Relaxed point defects in InGa3O3N2 (P63/mmc)

Each is one defect in a periodic cell, named by the atoms that it adds and removes. Nearby atoms may have rearranged, and its site needn't be the most stable one. Unless it was free, the lattice is the bulk crystal's, which may come from another functional.

O in place of one Ga atom (Ga41In14N28O43, charge +1), loosely relaxed in r2SCAN:
126
Lattice="-6.5707 -5.6904 0 -8.2133 2.8452 0 -1.6427 2.8452 -22.2127" pbc="T T T"
O -8.214 -0.946 -21.319
O -11.487 -0.949 -21.11
O -13.131 1.887 -21.147
O -9.849 1.897 -21.116
O -6.567 1.902 -21.137
O -3.296 1.887 -21.137
O -8.201 4.74 -21.141
Ga -11.672 -1.065 -19.198
O -8.7 -0.663 -19.238
Ga -13.166 1.887 -19.221
Ga -6.577 1.868 -19.203
Ga -3.314 1.897 -19.205
Ga -9.83 2.118 -19.2
Ga -8.229 4.789 -19.212
N -9.723 -0.065 -19.078
N -13.157 0.008 -18.712
N -11.525 2.836 -18.716
N -4.944 2.816 -18.698
N -8.171 2.877 -18.713
N -8.246 -3.012 -18.646
N -6.438 0.069 -18.628
O -11.354 -0.873 -16.881
O -9.851 1.745 -16.872
Ga -8.23 -2.815 -16.673
O -8.308 -0.898 -16.665
Ga -13.113 -0.004 -16.651
Ga -6.61 -0.004 -16.667
Ga -11.5 2.813 -16.66
Ga -8.226 2.842 -16.652
Ga -4.917 2.852 -16.651
O -4.935 -0.964 -16.608
O -14.771 -0.94 -16.612
O -6.577 1.922 -16.601
O -3.301 1.871 -16.598
Ga -9.847 0.001 -16.236
N -8.206 -2.826 -14.605
N -13.102 -0.031 -14.612
N -6.573 -0.012 -14.602
N -11.466 2.825 -14.614
N -8.256 2.823 -14.613
N -4.929 2.881 -14.611
N -9.869 0.005 -14.371
Ga -14.782 -0.951 -14.17
Ga -4.914 -0.955 -14.164
Ga -6.577 1.896 -14.166
Ga -3.275 1.903 -14.17
Ga -8.169 -0.967 -14.06
Ga -11.531 -0.97 -14.005
Ga -9.86 1.938 -14.009
O -14.773 -0.952 -12.2
O -4.916 -0.956 -12.198
O -6.568 1.902 -12.199
O -3.288 1.892 -12.201
O -11.504 -0.956 -12.112
O -8.203 -0.954 -12.141
O -9.851 1.908 -12.115
In -8.208 -2.863 -11.097
In -13.153 0.006 -11.068
In -6.555 0.002 -11.098
In -3.293 0.008 -11.072
In -4.924 2.826 -11.073
In -8.193 2.854 -11.07
In -9.846 -0.004 -11.029
O -13.134 -1.899 -10.012
O -9.847 -1.917 -10.016
O -6.572 -1.897 -10.021
O -4.93 0.941 -10.015
O -11.503 0.953 -10.013
O -8.191 0.951 -10.017
O -1.638 0.952 -10.019
Ga -13.137 -1.901 -8.037
Ga -9.848 -1.904 -8.042
Ga -6.567 -1.901 -8.048
Ga -11.495 0.944 -8.037
Ga -8.204 0.943 -8.042
Ga -4.924 0.944 -8.034
Ga -1.636 0.943 -8.046
N -11.49 -2.846 -7.614
N -8.204 -2.849 -7.609
N -13.138 -0.001 -7.612
N -9.848 -0.003 -7.624
N -6.563 -0.005 -7.61
N -3.277 0 -7.615
N -8.207 2.843 -7.613
Ga -11.487 -2.847 -5.555
Ga -8.204 -2.849 -5.557
Ga -4.92 -2.85 -5.555
O -13.132 -1.902 -5.56
O -9.845 -1.895 -5.559
Ga -9.846 -0.001 -5.556
Ga -6.562 -0.001 -5.556
Ga -3.279 -0.006 -5.557
O -11.488 0.941 -5.571
O -8.208 0.945 -5.565
O -4.919 0.947 -5.562
O -1.636 0.944 -5.551
Ga -8.205 2.841 -5.555
O -6.562 -1.898 -5.541
N -4.919 -2.851 -3.503
N -11.484 -2.848 -3.503
N -8.207 -2.85 -3.497
N -9.847 0.001 -3.493
N -6.564 0.008 -3.503
N -3.285 -0.012 -3.506
N -8.205 2.843 -3.501
Ga -8.215 -4.754 -3.076
Ga -13.131 -1.906 -3.067
Ga -9.846 -1.9 -3.071
Ga -6.563 -1.895 -3.083
Ga -3.283 -1.908 -3.061
Ga -8.207 0.949 -3.061
Ga -4.921 0.944 -3.069
O -8.251 -4.773 -1.114
O -13.103 -1.923 -1.112
O -9.837 -1.901 -1.085
O -3.288 -1.913 -1.088
O -6.563 -1.849 -1.119
O -8.213 0.951 -1.079
O -4.913 0.951 -1.088
In -8.192 -2.854 -0.081
In -6.569 -5.682 -0.029
In -4.936 -2.854 -0.036
In -11.487 -2.847 -0.036
In -9.853 -0.003 -0.028
In -6.561 0.005 -0.035
In -3.286 -0.014 -0.034

O in place of one Ga atom (Ga41In14N28O43, charge -1), loosely relaxed in r2SCAN:
126
Lattice="-6.5707 -5.6904 0 -8.2133 2.8452 0 -1.6427 2.8452 -22.2127" pbc="T T T"
In -9.846 -0.021 -22.143
In -6.588 -0.017 -22.126
O -3.292 1.89 -21.178
O -8.223 4.74 -21.177
O -11.527 -0.964 -21.147
O -8.221 -1.013 -21.076
O -13.12 1.881 -21.143
O -9.859 1.915 -21.145
O -6.574 1.915 -21.132
Ga -3.412 1.808 -19.28
Ga -8.107 4.653 -19.276
Ga -11.5 -0.937 -19.15
Ga -13.148 1.887 -19.146
Ga -9.86 1.912 -19.143
Ga -6.562 1.894 -19.122
Ga -8.223 -0.895 -18.952
N -8.227 -2.922 -18.77
N -9.897 0.029 -18.771
N -6.542 0.009 -18.771
N -13.178 -0.01 -18.744
N -8.209 2.85 -18.737
N -11.51 2.851 -18.737
N -4.9 2.853 -18.741
O -1.656 2.343 -17.487
O -11.497 -0.922 -16.75
O -8.214 -0.822 -16.804
O -6.575 1.915 -16.753
O -4.926 -0.943 -16.745
O -9.87 1.922 -16.741
Ga -13.141 0.021 -16.629
Ga -9.839 0.012 -16.626
Ga -6.583 0.005 -16.626
Ga -11.502 2.882 -16.639
Ga -8.226 2.869 -16.631
Ga -4.945 2.879 -16.63
O -14.688 -0.966 -16.487
O -3.388 1.895 -16.489
N -13.11 0.034 -14.582
N -9.866 0 -14.607
N -6.552 0.011 -14.606
N -3.284 -0.017 -14.595
N -8.228 2.812 -14.587
N -4.976 2.88 -14.582
Ga -14.786 -0.935 -14.247
Ga -8.207 -0.936 -14.177
Ga -3.286 1.921 -14.245
Ga -11.499 -0.929 -14.103
Ga -4.92 -0.932 -14.108
Ga -9.863 1.892 -14.113
Ga -6.583 1.902 -14.1
N -8.213 -2.831 -13.983
O -14.626 -1.037 -12.189
O -4.942 -0.954 -12.158
O -11.482 -0.932 -12.156
O -8.216 -0.751 -12.178
O -3.451 1.812 -12.19
O -9.878 1.904 -12.162
O -6.575 1.892 -12.152
In -8.217 -2.844 -11.559
In -11.505 -2.841 -11.076
In -13.143 -0.002 -11.07
In -9.86 0.015 -11.055
In -6.575 0.005 -11.053
In -3.3 0.004 -11.076
In -8.217 2.848 -11.08
O -9.817 -1.917 -10.072
O -6.62 -1.923 -10.071
O -1.65 0.997 -10.077
O -13.118 -1.907 -9.979
O -4.952 0.937 -9.976
O -11.509 0.955 -9.991
O -8.225 0.984 -9.976
Ga -9.844 -1.912 -8.133
Ga -6.597 -1.91 -8.128
Ga -1.647 0.966 -8.137
Ga -13.143 -1.899 -8.048
Ga -11.508 0.949 -8.042
Ga -4.938 0.944 -8.048
Ga -8.225 0.953 -8.047
N -11.487 -2.84 -7.601
N -8.22 -2.848 -7.598
N -13.161 0.008 -7.611
N -9.861 -0.017 -7.61
N -6.582 -0.011 -7.604
N -3.275 0.014 -7.608
N -8.23 2.859 -7.6
Ga -11.496 -2.843 -5.564
Ga -8.216 -2.849 -5.573
Ga -4.939 -2.841 -5.563
O -13.142 -1.896 -5.55
Ga -9.862 -0.007 -5.564
Ga -6.578 -0.011 -5.563
Ga -3.285 0 -5.565
O -11.502 0.947 -5.566
Ga -8.22 2.852 -5.563
O -9.856 -1.898 -5.5
O -6.578 -1.9 -5.525
O -4.934 0.944 -5.541
O -1.649 0.947 -5.493
O -8.22 0.951 -5.541
N -11.503 -2.849 -3.491
N -8.214 -2.849 -3.493
N -4.931 -2.847 -3.5
N -9.866 0.008 -3.487
N -6.582 -0.009 -3.489
N -3.299 -0.01 -3.488
N -8.209 2.847 -3.486
Ga -8.224 -4.745 -3.072
Ga -13.14 -1.896 -3.054
Ga -9.852 -1.901 -3.07
Ga -8.22 0.948 -3.063
Ga -4.942 0.941 -3.068
Ga -6.58 -1.913 -3.046
Ga -3.3 -1.905 -3.038
O -8.231 -4.741 -1.089
O -13.138 -1.885 -1.083
O -9.835 -1.916 -1.089
O -6.57 -1.932 -1.061
O -3.309 -1.913 -1.072
O -8.217 0.95 -1.093
O -4.948 0.945 -1.099
In -6.578 -5.676 -0.055
In -11.489 -2.842 -0.04
In -9.859 -0.022 -0.044
In -6.577 -0.024 -0.032
In -3.308 -0.002 -0.037

O in place of one Ga atom (Ga41In14N28O43, charge -3), loosely relaxed in r2SCAN:
126
Lattice="-6.5707 -5.6904 0 -8.2133 2.8452 0 -1.6427 2.8452 -22.2127" pbc="T T T"
In -8.258 -2.788 -21.774
O -11.507 -0.946 -21.152
O -8.242 -0.676 -21.161
O -3.513 1.787 -21.192
O -13.155 1.876 -21.151
O -6.578 1.925 -21.162
O -9.898 1.956 -21.147
O -8.101 4.665 -21.083
N -8.543 -2.589 -19.502
Ga -6.536 1.832 -19.17
Ga -3.432 1.906 -19.199
Ga -11.451 -0.94 -19.144
Ga -13.123 1.874 -19.146
Ga -9.877 1.973 -19.134
Ga -7.935 4.548 -19.147
Ga -8.256 -0.793 -19.006
N -13.075 -0.01 -18.704
N -6.515 -0.022 -18.746
N -9.923 0.104 -18.73
N -8.144 2.722 -18.702
N -11.528 2.895 -18.729
N -4.992 2.867 -18.689
O -9.528 5.097 -18.497
O -8.219 -0.898 -16.837
O -4.906 -0.961 -16.682
O -9.869 1.923 -16.669
O -11.468 -0.951 -16.642
Ga -6.584 -0.056 -16.635
Ga -13.129 -0.015 -16.609
Ga -9.825 0 -16.632
O -6.552 1.851 -16.594
Ga -8.195 2.826 -16.613
Ga -4.915 2.834 -16.612
Ga -11.493 2.913 -16.644
O -3.334 1.903 -16.477
O -14.641 -1.039 -16.417
N -9.835 -0.02 -14.583
N -6.553 -0.037 -14.577
N -3.27 -0.03 -14.558
N -13.09 0.029 -14.535
N -8.225 2.773 -14.53
N -4.96 2.864 -14.533
Ga -14.772 -0.961 -14.335
Ga -3.261 1.913 -14.329
Ga -8.196 -0.963 -14.156
Ga -11.486 -0.945 -14.126
Ga -4.902 -0.947 -14.118
Ga -9.857 1.873 -14.118
Ga -6.571 1.872 -14.14
N -8.193 -2.856 -13.964
O -14.62 -1.058 -12.172
O -3.433 1.801 -12.171
O -4.937 -0.959 -12.134
O -11.464 -0.939 -12.139
O -8.21 -0.778 -12.15
O -9.873 1.877 -12.131
O -6.568 1.864 -12.136
In -8.205 -2.877 -11.589
In -13.138 -0.019 -11.098
In -3.292 -0.003 -11.088
In -8.206 2.831 -11.089
In -4.925 2.835 -11.104
In -9.851 -0.002 -11.045
In -6.569 -0.008 -11.049
O -9.814 -1.93 -10.055
O -6.612 -1.937 -10.058
O -1.644 0.981 -10.059
O -13.102 -1.917 -9.971
O -11.513 0.945 -9.98
O -4.945 0.927 -9.962
O -8.22 0.968 -9.95
Ga -9.85 -1.915 -8.135
Ga -6.601 -1.911 -8.132
Ga -11.517 0.945 -8.052
Ga -1.65 0.962 -8.129
Ga -13.144 -1.903 -8.043
Ga -4.94 0.939 -8.048
Ga -8.232 0.955 -8.017
N -11.485 -2.847 -7.587
N -8.225 -2.843 -7.585
N -13.167 0.012 -7.595
N -9.879 -0.022 -7.594
N -6.581 -0.018 -7.591
N -3.282 0.002 -7.592
N -8.234 2.863 -7.597
Ga -8.226 -2.851 -5.558
Ga -11.511 -2.838 -5.55
Ga -4.953 -2.848 -5.552
O -13.153 -1.897 -5.596
O -8.232 0.96 -5.602
O -9.866 -1.894 -5.473
O -6.591 -1.893 -5.493
Ga -9.865 0 -5.547
Ga -6.592 0.003 -5.549
Ga -3.286 0.007 -5.55
O -11.514 0.948 -5.519
O -4.939 0.949 -5.532
O -1.656 0.951 -5.527
Ga -8.231 2.859 -5.539
N -8.231 -2.856 -3.485
N -4.954 -2.863 -3.499
N -11.536 -2.83 -3.49
N -9.854 0.024 -3.485
N -6.605 0.025 -3.502
N -3.298 0.009 -3.485
N -8.225 2.852 -3.501
Ga -9.873 -1.893 -3.073
Ga -6.598 -1.887 -3.062
Ga -3.316 -1.903 -3.065
Ga -4.953 0.957 -3.058
Ga -8.217 -4.746 -2.986
Ga -13.179 -1.904 -2.964
Ga -8.228 0.98 -2.965
O -9.883 -1.895 -1.113
O -3.345 -1.916 -1.138
O -6.597 -1.837 -1.134
O -4.953 0.968 -1.117
O -8.195 -4.747 -1.037
O -13.205 -1.926 -1.018
O -8.228 1.025 -1.027
In -3.324 0.018 -0.063
In -11.516 -2.84 0.002
In -8.241 -2.802 -0.009
In -4.946 -2.824 -0.007
In -9.889 -0.004 -0.049
In -6.6 0.006 -0.008

O in place of one Ga atom (Ga41In14N28O43, charge +2, atomic moments summing to 0.6 μB), loosely relaxed in r2SCAN:
126
Lattice="-6.5707 -5.6904 0 -8.2133 2.8452 0 -1.6427 2.8452 -22.2127" pbc="T T T"
O -8.218 -0.945 -21.278
O -13.129 1.884 -21.152
O -11.495 -0.953 -21.133
O -9.852 1.898 -21.126
O -6.575 1.902 -21.149
O -3.301 1.889 -21.146
O -8.202 4.742 -21.146
Ga -11.733 -1.09 -19.253
Ga -9.848 2.203 -19.25
O -8.82 -0.621 -19.224
Ga -13.112 1.861 -19.243
Ga -6.594 1.892 -19.236
Ga -3.361 1.89 -19.235
Ga -8.192 4.766 -19.231
N -9.834 -0.032 -19.104
N -13.158 0.008 -18.712
N -4.958 2.817 -18.71
N -11.53 2.853 -18.716
N -8.172 2.873 -18.718
N -8.242 -3.091 -18.626
N -6.356 0.098 -18.615
O -11.347 -0.877 -16.882
O -9.844 1.74 -16.888
O -8.286 -0.9 -16.761
O -14.778 -0.947 -16.653
Ga -8.219 -2.812 -16.605
O -4.924 -0.966 -16.633
Ga -13.105 -0.012 -16.636
Ga -6.594 -0.011 -16.605
O -6.567 1.908 -16.627
O -3.286 1.878 -16.639
Ga -11.486 2.811 -16.644
Ga -8.223 2.828 -16.639
Ga -4.911 2.858 -16.638
Ga -9.828 -0.008 -16.242
N -8.203 -2.824 -14.587
N -13.101 -0.034 -14.613
N -6.57 -0.018 -14.586
N -11.457 2.824 -14.614
N -8.244 2.824 -14.613
N -4.921 2.871 -14.611
N -9.848 -0.003 -14.367
Ga -14.775 -0.955 -14.137
Ga -4.903 -0.96 -14.137
Ga -6.569 1.898 -14.138
Ga -3.275 1.897 -14.136
Ga -11.518 -0.974 -13.999
Ga -8.163 -0.968 -14.005
Ga -9.848 1.932 -13.997
O -14.772 -0.952 -12.191
O -4.913 -0.954 -12.191
O -6.564 1.9 -12.191
O -3.284 1.891 -12.19
O -11.499 -0.955 -12.108
O -8.199 -0.955 -12.111
O -9.846 1.905 -12.106
In -8.205 -2.862 -11.056
In -6.553 0.002 -11.059
In -13.145 0.004 -11.045
In -9.848 -0.002 -11.001
In -3.286 0.003 -11.047
In -4.923 2.833 -11.049
In -8.193 2.851 -11.045
O -13.134 -1.898 -10.005
O -9.847 -1.917 -10.006
O -6.565 -1.899 -10.01
O -4.924 0.944 -10.009
O -1.635 0.949 -10.008
O -11.504 0.953 -10.002
O -8.189 0.953 -10.005
Ga -13.138 -1.9 -8.03
Ga -9.85 -1.903 -8.032
Ga -6.565 -1.9 -8.037
Ga -11.497 0.945 -8.026
Ga -8.205 0.946 -8.031
Ga -4.924 0.946 -8.024
Ga -1.638 0.945 -8.035
N -11.493 -2.845 -7.609
N -8.204 -2.847 -7.606
N -13.138 -0.001 -7.607
N -9.848 -0.002 -7.62
N -6.563 -0.002 -7.607
N -3.279 0.001 -7.609
N -8.208 2.845 -7.608
Ga -11.489 -2.845 -5.558
Ga -8.205 -2.848 -5.56
Ga -4.922 -2.849 -5.558
O -13.133 -1.901 -5.55
O -9.846 -1.894 -5.551
Ga -9.848 0 -5.56
Ga -6.565 0.001 -5.558
Ga -3.28 -0.005 -5.558
O -11.489 0.942 -5.561
O -8.21 0.946 -5.555
O -4.921 0.948 -5.555
Ga -8.205 2.842 -5.559
O -6.564 -1.896 -5.538
O -1.637 0.945 -5.542
N -11.486 -2.847 -3.501
N -8.206 -2.849 -3.496
N -4.921 -2.849 -3.504
N -9.85 0 -3.492
N -6.567 0.008 -3.501
N -3.286 -0.01 -3.504
N -8.206 2.843 -3.499
Ga -8.214 -4.753 -3.1
Ga -13.134 -1.903 -3.088
Ga -9.847 -1.901 -3.09
Ga -6.564 -1.894 -3.101
Ga -3.285 -1.907 -3.081
Ga -8.211 0.949 -3.08
Ga -4.923 0.945 -3.09
O -8.242 -4.771 -1.123
O -13.115 -1.916 -1.118
O -9.833 -1.902 -1.09
O -6.561 -1.857 -1.123
O -3.296 -1.916 -1.094
O -8.217 0.955 -1.083
O -4.918 0.951 -1.097
In -6.57 -5.678 -0.058
In -8.188 -2.858 -0.114
In -4.939 -2.858 -0.06
In -11.492 -2.843 -0.077
In -9.859 -0.003 -0.068
In -6.564 0.007 -0.073
In -3.287 -0.016 -0.079

O in place of one Ga atom (Ga41In14N28O43, charge -2, atomic moments summing to 0.8 μB), loosely relaxed in r2SCAN:
126
Lattice="-6.5707 -5.6904 0 -8.2133 2.8452 0 -1.6427 2.8452 -22.2127" pbc="T T T"
In -9.874 0.015 -22.186
In -6.595 0.003 -22.19
In -8.253 -2.816 -22.146
O -11.524 -0.956 -21.158
O -13.147 1.886 -21.155
O -6.586 1.913 -21.16
O -3.374 1.878 -21.196
O -8.235 -0.902 -21.149
O -9.882 1.938 -21.149
O -8.226 4.747 -21.099
Ga -3.538 1.86 -19.23
Ga -7.91 4.564 -19.191
N -8.631 -2.646 -19.053
Ga -11.457 -0.934 -19.136
Ga -6.576 1.844 -19.147
Ga -13.131 1.872 -19.136
Ga -9.885 1.973 -19.114
Ga -8.245 -0.77 -19.011
N -6.524 -0.017 -18.775
N -9.912 0.093 -18.769
N -13.079 -0.003 -18.721
N -8.171 2.768 -18.728
N -11.538 2.892 -18.749
N -5.031 2.874 -18.723
O -9.445 5.134 -18.335
O -8.211 -0.865 -16.827
O -4.912 -0.959 -16.725
O -11.461 -0.947 -16.7
O -9.874 1.922 -16.736
O -6.564 1.856 -16.662
Ga -13.119 -0.01 -16.586
Ga -9.824 0.002 -16.614
Ga -6.578 -0.043 -16.608
Ga -8.203 2.831 -16.593
Ga -4.927 2.838 -16.607
Ga -11.498 2.911 -16.626
O -3.352 1.898 -16.496
O -14.613 -1.046 -16.378
N -9.84 -0.017 -14.585
N -6.54 -0.027 -14.574
N -11.476 2.814 -14.568
N -13.076 0.04 -14.53
N -8.227 2.761 -14.53
N -4.969 2.871 -14.547
Ga -14.762 -0.961 -14.309
Ga -3.262 1.919 -14.322
Ga -8.191 -0.957 -14.151
Ga -11.484 -0.942 -14.098
Ga -4.893 -0.942 -14.091
Ga -9.858 1.871 -14.089
Ga -6.57 1.877 -14.103
N -8.192 -2.851 -13.967
O -14.617 -1.053 -12.176
O -8.211 -0.77 -12.152
O -3.436 1.803 -12.177
O -4.935 -0.955 -12.129
O -11.463 -0.94 -12.132
O -9.875 1.881 -12.127
O -6.566 1.87 -12.129
In -8.207 -2.871 -11.584
In -13.136 -0.015 -11.085
In -3.292 0.002 -11.074
In -8.206 2.837 -11.082
In -4.921 2.836 -11.089
In -9.851 0 -11.033
In -6.57 -0.006 -11.04
O -9.81 -1.929 -10.052
O -6.612 -1.935 -10.057
O -1.641 0.985 -10.058
O -13.105 -1.915 -9.969
O -11.511 0.948 -9.977
O -4.946 0.93 -9.959
O -8.219 0.976 -9.953
Ga -9.847 -1.914 -8.13
Ga -6.599 -1.912 -8.131
Ga -1.648 0.965 -8.132
Ga -13.142 -1.899 -8.049
Ga -11.514 0.947 -8.048
Ga -4.939 0.942 -8.046
Ga -8.228 0.955 -8.028
N -11.487 -2.843 -7.588
N -8.222 -2.846 -7.585
N -13.165 0.01 -7.597
N -9.871 -0.018 -7.599
N -6.582 -0.016 -7.593
N -3.278 0.009 -7.595
N -8.231 2.864 -7.593
Ga -11.505 -2.838 -5.559
Ga -8.224 -2.846 -5.567
Ga -4.946 -2.841 -5.561
O -13.149 -1.893 -5.559
Ga -9.866 -0.003 -5.559
Ga -6.586 -0.003 -5.559
Ga -3.292 0.003 -5.561
O -8.227 0.956 -5.571
Ga -8.229 2.858 -5.557
O -9.863 -1.893 -5.485
O -6.585 -1.896 -5.497
O -11.509 0.949 -5.536
O -4.94 0.949 -5.534
O -1.659 0.951 -5.494
N -4.944 -2.851 -3.496
N -11.52 -2.838 -3.491
N -8.228 -2.845 -3.49
N -9.864 0.017 -3.488
N -6.596 0.01 -3.496
N -3.31 0.001 -3.485
N -8.223 2.849 -3.5
Ga -8.23 -4.74 -3.058
Ga -9.867 -1.894 -3.07
Ga -6.591 -1.898 -3.058
Ga -3.31 -1.901 -3.055
Ga -4.955 0.954 -3.063
Ga -13.163 -1.898 -3.033
Ga -8.228 0.962 -3.033
O -8.231 -4.735 -1.091
O -13.17 -1.91 -1.072
O -9.868 -1.897 -1.099
O -6.592 -1.882 -1.095
O -3.326 -1.91 -1.104
O -8.225 0.987 -1.073
O -4.974 0.967 -1.098
In -3.325 0.014 -0.057
In -11.512 -2.835 -0.007
In -9.881 -0.004 -0.029
In -6.599 0.001 -0.003

O in place of one In atom (Ga42In13N28O43, charge +1), loosely relaxed in r2SCAN:
126
Lattice="-6.5707 -5.6904 0 -8.2133 2.8452 0 -1.6427 2.8452 -22.2127" pbc="T T T"
In -9.852 -0.082 -22.207
In -13.256 -0.003 -22.199
In -6.623 -0.05 -22.205
O -2.045 2.594 -21.879
O -6.551 1.904 -21.16
O -2.977 2.023 -21.186
O -11.549 -0.983 -21.142
O -13.109 1.935 -21.119
O -9.913 1.882 -21.136
O -8.184 4.661 -21.062
O -8.245 -0.793 -21.039
Ga -11.504 -0.934 -19.197
Ga -8.206 -0.912 -19.162
Ga -13.131 1.919 -19.175
Ga -9.853 1.901 -19.193
Ga -6.561 1.901 -19.21
Ga -8.203 4.747 -19.167
Ga -3.251 1.931 -18.883
N -8.175 -2.809 -18.659
N -13.135 0.017 -18.711
N -9.873 0.011 -18.695
N -6.555 0.019 -18.698
N -8.207 2.838 -18.712
N -11.484 2.857 -18.715
N -4.929 2.858 -18.73
O -4.918 -0.94 -16.653
Ga -13.141 0.01 -16.657
Ga -9.864 0.009 -16.656
Ga -6.564 0.016 -16.656
O -3.285 1.913 -16.731
Ga -8.213 2.85 -16.658
Ga -8.189 -2.817 -16.592
O -14.782 -0.946 -16.647
O -11.506 -0.944 -16.644
O -8.214 -0.928 -16.637
O -9.854 1.909 -16.645
O -6.569 1.914 -16.642
Ga -11.494 2.839 -16.62
Ga -4.947 2.865 -16.624
N -8.22 -2.841 -14.584
N -13.143 0.007 -14.596
N -9.861 0.01 -14.595
N -6.567 0.007 -14.598
N -3.285 0.021 -14.591
N -4.918 2.847 -14.591
N -8.21 2.852 -14.594
Ga -14.778 -0.942 -14.139
Ga -11.498 -0.937 -14.144
Ga -8.212 -0.928 -14.144
Ga -4.928 -0.94 -14.144
Ga -9.852 1.909 -14.146
Ga -6.567 1.904 -14.144
Ga -3.286 1.91 -14.102
O -14.788 -0.945 -12.181
O -11.502 -0.949 -12.184
O -8.214 -0.948 -12.186
O -4.926 -0.945 -12.185
O -9.859 1.904 -12.187
O -6.57 1.902 -12.183
O -3.287 1.901 -12.167
In -11.505 -2.84 -11.088
In -8.211 -2.842 -11.088
In -13.145 0 -11.102
In -9.858 0.002 -11.112
In -6.572 0.001 -11.106
In -3.286 -0.002 -11.093
In -8.215 2.847 -11.099
O -13.146 -1.895 -10.017
O -9.858 -1.893 -10.024
O -6.57 -1.894 -10.022
O -11.5 0.945 -10.028
O -8.217 0.946 -10.03
O -4.932 0.948 -10.023
O -1.646 0.947 -10.02
Ga -9.862 -1.903 -8.062
Ga -6.577 -1.899 -8.055
Ga -11.505 0.941 -8.07
Ga -8.225 0.941 -8.068
Ga -4.936 0.943 -8.062
Ga -1.648 0.936 -8.056
Ga -13.151 -1.903 -8.043
N -11.496 -2.849 -7.614
N -8.217 -2.85 -7.622
N -13.142 0.006 -7.617
N -9.864 -0.003 -7.618
N -6.577 0.004 -7.62
N -3.293 -0.007 -7.619
N -8.221 2.836 -7.616
Ga -8.214 -2.859 -5.552
Ga -11.505 -2.846 -5.556
O -13.148 -1.895 -5.613
O -9.848 -1.901 -5.565
O -6.582 -1.901 -5.588
Ga -9.858 -0.006 -5.571
Ga -6.58 -0.005 -5.571
Ga -3.288 -0.007 -5.563
O -8.222 0.942 -5.564
O -4.929 0.936 -5.566
O -1.649 0.939 -5.577
Ga -8.213 2.839 -5.556
Ga -4.937 -2.849 -5.545
O -11.499 0.944 -5.543
N -11.514 -2.853 -3.539
N -8.214 -2.864 -3.508
N -4.948 -2.844 -3.517
N -9.877 -0.024 -3.502
N -6.582 -0.013 -3.527
N -3.297 -0.007 -3.495
N -8.209 2.839 -3.515
Ga -3.306 -1.914 -3.051
Ga -4.951 0.947 -3.068
Ga -8.206 -4.763 -3.024
Ga -13.144 -1.9 -2.983
Ga -9.867 -1.938 -3.044
Ga -6.586 -1.904 -3.025
Ga -8.223 0.934 -3.044
O -8.271 0.771 -1.161
O -8.327 -4.761 -1.113
O -9.871 -2 -1.104
O -6.593 -1.902 -1.087
O -3.263 -1.874 -1.066
O -12.981 -1.782 -1.135
O -5.019 0.955 -1.126
In -9.874 -0.111 -0.131
In -3.386 0.039 -0.118
In -6.647 0.014 0.002
